Relaxed structures: R-3m Ba3V2O8(0001) on Cm ScAl3N4(010) [wurtzite (11-20)]

2 cells of Ba3V2O8(0001) on 1 of ScAl3N4(010), with [1-210] along [001]; the film is strained by +1.5% and −2.8% in the plane and +0.7% along its normal. The learned potential PET-MAD placed the film on the substrate, for up to three pairs of terminations. DFT then relaxed up to 6 Å on each side of the interface, with the rest of the substrate held and the rest of the film rigid, and the same atoms of each slab alone.

The interface (36 Al, 18 Ba, 48 N, 48 O, 12 Sc and 12 V atoms), relaxed in r2SCAN+rVV10:
174
Lattice="5.592 0 0 0.0003 10.1111 0 0 0 53.76" pbc="T T F"
Sc 2.716 4.989 7.071
N 4.553 9.406 7.152
N 2.858 1.934 7.438
N 4.642 4.471 7.355
N 2.779 6.927 7.433
Al 3.014 0.13 7.522
Al 4.484 2.709 7.649
Al 4.407 7.66 7.556
Sc 0.026 10.06 8.747
N 1.727 4.414 8.766
Al 5.574 5.096 8.845
N 0.006 2.033 8.943
Al 1.829 2.548 8.893
N 0.002 7.06 8.9
Al 1.869 7.601 8.888
N 2.005 9.515 8.886
Sc 2.772 5.04 10.424
N 4.581 9.48 10.424
Al 2.841 0.035 10.492
N 2.82 2.008 10.497
Al 4.686 2.615 10.534
N 4.776 4.523 10.489
N 2.784 7.117 10.512
Al 4.636 7.603 10.517
N 0.002 2.079 12.078
Al 1.863 2.544 12.078
N 1.758 4.414 12.078
Al 0.037 5.108 12.078
N 0.039 7.068 12.078
Al 1.907 7.681 12.078
N 1.998 9.583 12.078
Sc 0.002 10.11 12.078
Al 2.833 0.052 13.679
N 2.835 2.012 13.679
Al 4.702 2.625 13.679
N 4.794 4.527 13.679
Sc 2.797 5.054 13.679
N 2.798 7.134 13.679
Al 4.659 7.6 13.679
N 4.554 9.47 13.679
N 0.002 2.079 15.279
Al 1.863 2.544 15.279
N 1.758 4.414 15.279
Al 0.037 5.108 15.279
N 0.039 7.068 15.279
Al 1.907 7.681 15.279
N 1.998 9.583 15.279
Sc 0.002 10.11 15.279
Al 2.833 0.052 16.88
N 2.835 2.012 16.88
Al 4.702 2.625 16.88
N 4.794 4.527 16.88
Sc 2.797 5.054 16.88
N 2.798 7.134 16.88
Al 4.659 7.6 16.88
N 4.554 9.47 16.88
N 0.002 2.079 18.481
Al 1.863 2.544 18.481
N 1.758 4.414 18.481
Al 0.037 5.108 18.481
N 0.039 7.068 18.481
Al 1.907 7.681 18.481
N 1.998 9.583 18.481
Sc 0.002 10.11 18.481
N 2.826 7.096 20.01
Al 2.839 0.057 20.077
N 2.82 2.02 20.075
Al 4.693 2.617 20.074
N 4.794 4.524 20.108
Sc 2.79 5.017 20.122
Al 4.666 7.606 20.064
N 4.574 9.486 20.119
Al 1.915 7.657 21.524
Al 1.806 2.539 21.635
N 1.987 9.559 21.645
N 5.545 2.051 21.667
Al 0.026 5.087 21.747
N 0.048 7.071 21.651
N 1.763 4.402 21.761
Sc 5.571 10.075 21.796
N 2.829 7.047 23.092
Al 2.785 0.046 23.297
N 2.736 1.986 23.256
Al 4.597 2.566 23.262
Al 4.622 7.58 23.259
N 4.791 4.47 23.39
N 4.498 9.441 23.419
Sc 2.789 4.988 23.451
Al 1.626 7.812 24.189
Al 1.479 2.606 24.537
N 0.116 7.002 24.701
N 1.805 9.502 24.735
N 5.444 1.875 24.762
N 1.769 4.292 25.047
Al 0.129 5.16 24.992
Sc 5.482 10.011 25.173
O 5.098 5.045 26.761
Ba 3.947 2.619 27.011
Ba 1.47 7.649 27.24
O 5.584 10.09 27.373
O 1.276 2.446 27.715
O 2.726 0.141 27.817
O 4.159 7.511 27.759
O 2.595 5.317 27.927
V 4.177 5.853 28.059
V 1.253 0.837 28.233
O 4.096 2.522 29.683
O 4.702 5.571 29.661
O 1.374 7.72 29.718
Ba 1.313 4.056 29.824
Ba 4.209 9.296 29.784
O 1.028 0.76 29.929
V 4.149 2.483 31.378
V 1.354 7.552 31.396
O 4.153 0.875 31.958
O 2.754 3.259 31.988
O 5.543 3.266 31.986
O 1.358 5.931 31.958
O 2.748 8.322 31.986
O 5.551 8.314 31.988
Ba 1.356 0.795 32.554
Ba 4.152 5.851 32.554
Ba 1.355 4.155 34.207
Ba 4.151 9.21 34.207
O 2.758 1.69 34.77
O 5.546 1.687 34.772
O 4.151 4.077 34.804
O 2.75 6.743 34.772
O 5.554 6.745 34.77
O 1.355 9.132 34.804
V 4.152 2.465 35.384
V 1.356 7.521 35.384
O 1.353 4.219 36.817
O 4.15 9.274 36.817
Ba 1.354 0.791 36.953
Ba 4.15 5.846 36.953
O 4.151 2.412 37.091
O 1.355 7.468 37.091
V 1.355 4.171 38.524
V 4.151 9.227 38.524
O 1.358 2.56 39.105
O 5.55 4.944 39.135
O 2.747 4.951 39.134
O 4.154 7.616 39.105
O 2.755 10 39.135
O 5.544 10.007 39.134
Ba 4.152 2.481 39.702
Ba 1.356 7.536 39.702
Ba 1.355 0.785 41.354
Ba 4.151 5.84 41.354
O 2.75 3.372 41.919
O 5.554 3.375 41.918
O 2.758 8.431 41.918
O 5.546 8.428 41.919
O 4.151 0.706 41.952
O 1.355 5.762 41.952
V 1.356 4.15 42.516
V 4.152 9.205 42.516
O 1.349 0.959 43.927
O 4.145 6.014 43.927
Ba 4.15 2.408 44.139
Ba 1.354 7.464 44.139
O 1.355 4.139 44.228
O 4.151 9.195 44.228
V 1.353 0.791 45.633
V 4.149 5.847 45.633
O 4.163 4.212 46.139
O 1.367 9.267 46.139
O 5.567 1.54 46.281
O 2.713 1.574 46.28
O 2.771 6.596 46.281
O 5.509 6.63 46.28
Ba 1.36 4.112 46.698
Ba 4.156 9.167 46.698

The strained slab of R-3m Ba3V2O8(0001) alone (18 Ba, 48 O and 12 V atoms), relaxed in r2SCAN+rVV10:
78
Lattice="5.592 0 0 0.0003 10.1111 0 0 0 33.6" pbc="T T F"
Ba 4.178 2.538 7.059
Ba 1.379 7.589 7.059
O 2.66 10.044 7.443
O 5.515 0.146 7.482
O 5.462 4.993 7.451
O 2.724 5.197 7.475
O 1.461 2.435 7.597
O 4.255 7.491 7.597
V 1.36 0.803 8.11
V 4.155 5.859 8.111
O 4.172 2.514 9.528
O 1.377 7.568 9.528
Ba 1.357 4.239 9.628
Ba 4.145 9.294 9.627
O 1.384 0.646 9.816
O 4.165 5.703 9.816
V 4.163 2.501 11.24
V 1.367 7.557 11.24
O 4.165 0.89 11.807
O 2.766 3.273 11.837
O 5.555 3.281 11.836
O 1.369 5.945 11.807
O 2.759 8.336 11.836
O 5.562 8.329 11.837
Ba 1.367 0.81 12.403
Ba 4.163 5.866 12.403
Ba 1.367 4.17 14.056
Ba 4.163 9.225 14.056
O 2.77 1.705 14.619
O 5.558 1.702 14.621
O 2.762 6.758 14.621
O 5.566 6.76 14.619
O 4.163 4.091 14.654
O 1.367 9.147 14.654
V 4.164 2.48 15.233
V 1.368 7.535 15.233
O 1.365 4.234 16.666
O 4.161 9.289 16.666
Ba 1.365 0.806 16.802
Ba 4.162 5.861 16.802
O 4.163 2.427 16.94
O 1.367 7.482 16.94
V 1.366 4.186 18.373
V 4.162 9.242 18.373
O 1.369 2.575 18.954
O 2.759 4.966 18.983
O 5.562 4.959 18.984
O 4.165 7.631 18.954
O 2.766 10.014 18.984
O 5.555 10.022 18.983
Ba 4.163 2.495 19.551
Ba 1.367 7.551 19.551
Ba 1.367 0.799 21.203
Ba 4.163 5.855 21.203
O 4.163 0.721 21.801
O 2.762 3.387 21.769
O 5.566 3.39 21.767
O 1.367 5.777 21.801
O 2.77 8.445 21.767
O 5.558 8.443 21.769
V 1.368 4.164 22.365
V 4.164 9.22 22.365
O 1.361 0.974 23.776
O 4.157 6.029 23.776
Ba 4.162 2.423 23.988
Ba 1.366 7.478 23.988
O 1.366 4.154 24.077
O 4.162 9.21 24.077
V 1.364 0.806 25.483
V 4.161 5.862 25.483
O 4.175 4.226 25.988
O 1.379 9.282 25.988
O 2.724 1.589 26.129
O 5.579 1.555 26.13
O 2.783 6.61 26.13
O 5.521 6.645 26.129
Ba 1.371 4.126 26.547
Ba 4.168 9.182 26.547
